Relaxed crystal structures

La8Ir5Cu (I-4), relaxed in r2SCAN:
{"group": "I-4", "cell": {"a": 9.071, "c": 8.948}, "sites": [["La", "8g", 0.0559, 0.302, 0.9269], ["La", "8g", 0.0607, 0.1864, 0.3227], ["Ir", "2a", 0, 0, 0], ["Ir", "8g", 0.1341, 0.2458, 0.624], ["Cu", "2c", 0, 0.5, 0.25]]}

Ta9Ir2Cu (P-3c1), relaxed in r2SCAN:
{"group": "P-3c1", "cell": {"a": 7.252, "c": 8.886}, "sites": [["Ta", "6f", 0.7504, 0, 0.25], ["Ta", "12g", 0.4173, 0.3344, 0.5831], ["Ir", "4d", "1/3", "2/3", 0.667], ["Cu", "2b", 0, 0, 0]]}

Ta3Cu (Pm-3n), relaxed in r2SCAN:
{"group": "Pm-3n", "cell": {"a": 5.099}, "sites": [["Ta", "6c", 0.25, 0, 0.5], ["Cu", "2a", 0, 0, 0]]}

Ta30Ir7Cu3 (Pmmm), relaxed in r2SCAN:
{"group": "Pmmm", "cell": {"a": 5.13, "b": 5.126, "c": 25.642}, "sites": [["Cu", "1a", 0, 0, 0], ["Cu", "2t", 0.5, 0.5, 0.1007], ["Ir", "2q", 0, 0, 0.1991], ["Ir", "2t", 0.5, 0.5, 0.2994], ["Ir", "2q", 0, 0, 0.3994], ["Ir", "1h", 0.5, 0.5, 0.5], ["Ta", "2o", 0.5, 0.2487, 0], ["Ta", "4v", 0.5, 0.2493, 0.199], ["Ta", "4v", 0.5, 0.25, 0.3997], ["Ta", "4w", 0.2493, 0, 0.0988], ["Ta", "4w", 0.2501, 0, 0.299], ["Ta", "2j", 0.25, 0, 0.5], ["Ta", "2r", 0, 0.5, 0.0501], ["Ta", "2r", 0, 0.5, 0.1501], ["Ta", "2r", 0, 0.5, 0.2496], ["Ta", "2r", 0, 0.5, 0.3496], ["Ta", "2r", 0, 0.5, 0.4499]]}

Ta10Ir4Cu (P42/mnm), relaxed in r2SCAN:
{"group": "P4_2/mnm", "cell": {"a": 9.822, "c": 5.108}, "sites": [["Cu", "2a", 0, 0, 0], ["Ta", "4f", 0.3937, 0.3937, 0], ["Ta", "8i", 0.4656, 0.1286, 0], ["Ir", "8i", 0.7432, 0.0634, 0], ["Ta", "8j", 0.1802, 0.1802, 0.2506]]}

Ta7Ir6Cu (P4/mmm), relaxed in r2SCAN:
{"group": "P4/mmm", "cell": {"a": 2.864, "c": 26.801}, "sites": [["Cu", "1a", 0, 0, 0], ["Ta", "2h", 0.5, 0.5, 0.0695], ["Ir", "2g", 0, 0, 0.1406], ["Ta", "2h", 0.5, 0.5, 0.2124], ["Ir", "2g", 0, 0, 0.2847], ["Ta", "2h", 0.5, 0.5, 0.3563], ["Ir", "2g", 0, 0, 0.428], ["Ta", "1d", 0.5, 0.5, 0.5]]}

Ta (Fm-3m), relaxed in r2SCAN:
{"group": "Fm-3m", "cell": {"a": 4.208}, "sites": [["Ta", "4a", 0, 0, 0]]}

Ta13Ir12Cu2 (I4/mmm), relaxed in r2SCAN:
{"group": "I4/mmm", "cell": {"a": 2.868, "c": 102.402}, "sites": [["Ta", "2a", 0, 0, 0], ["Ta", "4e", 0, 0, 0.0376], ["Ta", "4e", 0, 0, 0.0751], ["Ta", "4e", 0, 0, 0.1127], ["Ta", "4e", 0, 0, 0.1502], ["Ta", "4e", 0, 0, 0.1878], ["Ta", "4e", 0, 0, 0.2252], ["Cu", "4e", 0, 0, 0.2568], ["Ir", "4e", 0, 0, 0.2934], ["Ir", "4e", 0, 0, 0.3311], ["Ir", "4e", 0, 0, 0.3686], ["Ir", "4e", 0, 0, 0.4061], ["Ir", "4e", 0, 0, 0.4437], ["Ir", "4e", 0, 0, 0.4812]]}

Ta19Ir18Cu3 (P4/mmm), relaxed in r2SCAN:
{"group": "P4/mmm", "cell": {"a": 2.869, "c": 75.622}, "sites": [["Cu", "1a", 0, 0, 0], ["Cu", "2h", 0.5, 0.5, 0.0184], ["Ta", "2g", 0, 0, 0.0427], ["Ta", "2g", 0, 0, 0.0933], ["Ta", "2g", 0, 0, 0.1442], ["Ta", "2g", 0, 0, 0.195], ["Ta", "2g", 0, 0, 0.2459], ["Ta", "2g", 0, 0, 0.2967], ["Ta", "2g", 0, 0, 0.3475], ["Ta", "2g", 0, 0, 0.3983], ["Ta", "2g", 0, 0, 0.4492], ["Ta", "1b", 0, 0, 0.5], ["Ir", "2h", 0.5, 0.5, 0.0679], ["Ir", "2h", 0.5, 0.5, 0.1189], ["Ir", "2h", 0.5, 0.5, 0.1696], ["Ir", "2h", 0.5, 0.5, 0.2205], ["Ir", "2h", 0.5, 0.5, 0.2713], ["Ir", "2h", 0.5, 0.5, 0.3221], ["Ir", "2h", 0.5, 0.5, 0.3729], ["Ir", "2h", 0.5, 0.5, 0.4238], ["Ir", "2h", 0.5, 0.5, 0.4746]]}

Hf2IrCu (Fm-3m), relaxed in r2SCAN:
{"group": "Fm-3m", "cell": {"a": 6.497}, "sites": [["Hf", "8c", 0.25, 0.25, 0.25], ["Ir", "4a", 0, 0, 0], ["Cu", "4b", 0.5, 0.5, 0.5]]}

Hf4Ir3Cu (Pm), relaxed in r2SCAN:
{"group": "Pm", "cell": {"a": 5.447, "b": 4.38, "c": 6.36, "beta": 111.39}, "sites": [["Hf", "1a", 0.212, 0, 0.44], ["Hf", "1a", 0.1953, 0, 0.9367], ["Ir", "1a", 0.6709, 0, 0.832], ["Cu", "1a", 0.6587, 0, 0.317], ["Hf", "1b", 0.7623, 0.5, 0.6108], ["Hf", "1b", 0.7772, 0.5, 0.1054], ["Ir", "1b", 0.3243, 0.5, 0.2251], ["Ir", "1b", 0.2859, 0.5, 0.7092]]}

Th4Ir7Cu (R-3m), relaxed in r2SCAN:
{"group": "R-3m", "cell": {"a": 5.491, "c": 25.617}, "sites": [["Cu", "3a", 0, 0, 0], ["Ir", "3b", 0, 0, 0.5], ["Ir", "18h", 0.5016, 0.4984, 0.2513], ["Th", "6c", 0, 0, 0.1882], ["Th", "6c", 0, 0, 0.3132]]}

Ta19Ir18Cu3 (P4/nmm), relaxed in r2SCAN:
{"group": "P4/nmm", "origin": 2, "cell": {"a": 2.87, "c": 151.158}, "sites": [["Cu", "2c", 0.25, 0.25, 0.0046], ["Cu", "2c", 0.75, 0.75, 0.0138], ["Cu", "2c", 0.25, 0.25, 0.0231], ["Ta", "2c", 0.75, 0.75, 0.0352], ["Ta", "2c", 0.75, 0.75, 0.0606], ["Ta", "2c", 0.75, 0.75, 0.086], ["Ta", "2c", 0.75, 0.75, 0.1114], ["Ta", "2c", 0.75, 0.75, 0.1369], ["Ta", "2c", 0.75, 0.75, 0.1623], ["Ta", "2c", 0.75, 0.75, 0.1877], ["Ta", "2c", 0.75, 0.75, 0.2131], ["Ta", "2c", 0.75, 0.75, 0.2385], ["Ta", "2c", 0.75, 0.75, 0.264], ["Ta", "2c", 0.75, 0.75, 0.2894], ["Ta", "2c", 0.75, 0.75, 0.3148], ["Ta", "2c", 0.75, 0.75, 0.3402], ["Ta", "2c", 0.75, 0.75, 0.3656], ["Ta", "2c", 0.75, 0.75, 0.3911], ["Ta", "2c", 0.75, 0.75, 0.4165], ["Ta", "2c", 0.75, 0.75, 0.4419], ["Ta", "2c", 0.75, 0.75, 0.4673], ["Ta", "2c", 0.75, 0.75, 0.4926], ["Ir", "2c", 0.25, 0.25, 0.0479], ["Ir", "2c", 0.25, 0.25, 0.0734], ["Ir", "2c", 0.25, 0.25, 0.0987], ["Ir", "2c", 0.25, 0.25, 0.1242], ["Ir", "2c", 0.25, 0.25, 0.1496], ["Ir", "2c", 0.25, 0.25, 0.175], ["Ir", "2c", 0.25, 0.25, 0.2004], ["Ir", "2c", 0.25, 0.25, 0.2258], ["Ir", "2c", 0.25, 0.25, 0.2512], ["Ir", "2c", 0.25, 0.25, 0.2767], ["Ir", "2c", 0.25, 0.25, 0.3021], ["Ir", "2c", 0.25, 0.25, 0.3275], ["Ir", "2c", 0.25, 0.25, 0.3529], ["Ir", "2c", 0.25, 0.25, 0.3783], ["Ir", "2c", 0.25, 0.25, 0.4038], ["Ir", "2c", 0.25, 0.25, 0.4292], ["Ir", "2c", 0.25, 0.25, 0.4545], ["Ir", "2c", 0.25, 0.25, 0.4801]]}

Ta19Ir18Cu3 (Pmm2), relaxed in r2SCAN:
{"group": "Pmm2", "cell": {"a": 2.945, "b": 4.392, "c": 50.087}, "sites": [["Ta", "1a", 0, 0, 0.028], ["Cu", "1b", 0, 0.5, 0.973], ["Cu", "1d", 0.5, 0.5, 0.0143], ["Cu", "1c", 0.5, 0, 0.985], ["Ta", "1c", 0.5, 0, 0.1279], ["Ta", "1d", 0.5, 0.5, 0.0678], ["Ir", "1b", 0, 0.5, 0.1151], ["Ir", "1a", 0, 0, 0.0778], ["Ta", "1a", 0, 0, 0.2284], ["Ta", "1b", 0, 0.5, 0.1682], ["Ir", "1d", 0.5, 0.5, 0.2165], ["Ir", "1c", 0.5, 0, 0.1794], ["Ta", "1c", 0.5, 0, 0.3292], ["Ta", "1d", 0.5, 0.5, 0.269], ["Ir", "1b", 0, 0.5, 0.3176], ["Ir", "1a", 0, 0, 0.2805], ["Ta", "1a", 0, 0, 0.43], ["Ta", "1b", 0, 0.5, 0.3699], ["Ir", "1d", 0.5, 0.5, 0.4185], ["Ir", "1c", 0.5, 0, 0.3814], ["Ta", "1c", 0.5, 0, 0.5309], ["Ta", "1d", 0.5, 0.5, 0.4708], ["Ir", "1b", 0, 0.5, 0.5194], ["Ir", "1a", 0, 0, 0.4824], ["Ta", "1a", 0, 0, 0.6318], ["Ta", "1b", 0, 0.5, 0.5718], ["Ir", "1d", 0.5, 0.5, 0.6203], ["Ir", "1c", 0.5, 0, 0.5833], ["Ta", "1c", 0.5, 0, 0.7328], ["Ta", "1d", 0.5, 0.5, 0.6727], ["Ir", "1b", 0, 0.5, 0.7213], ["Ir", "1a", 0, 0, 0.6842], ["Ta", "1a", 0, 0, 0.8336], ["Ta", "1b", 0, 0.5, 0.7735], ["Ir", "1d", 0.5, 0.5, 0.8222], ["Ir", "1c", 0.5, 0, 0.7851], ["Ta", "1c", 0.5, 0, 0.9337], ["Ta", "1d", 0.5, 0.5, 0.8745], ["Ir", "1b", 0, 0.5, 0.9218], ["Ir", "1a", 0, 0, 0.8863]]}
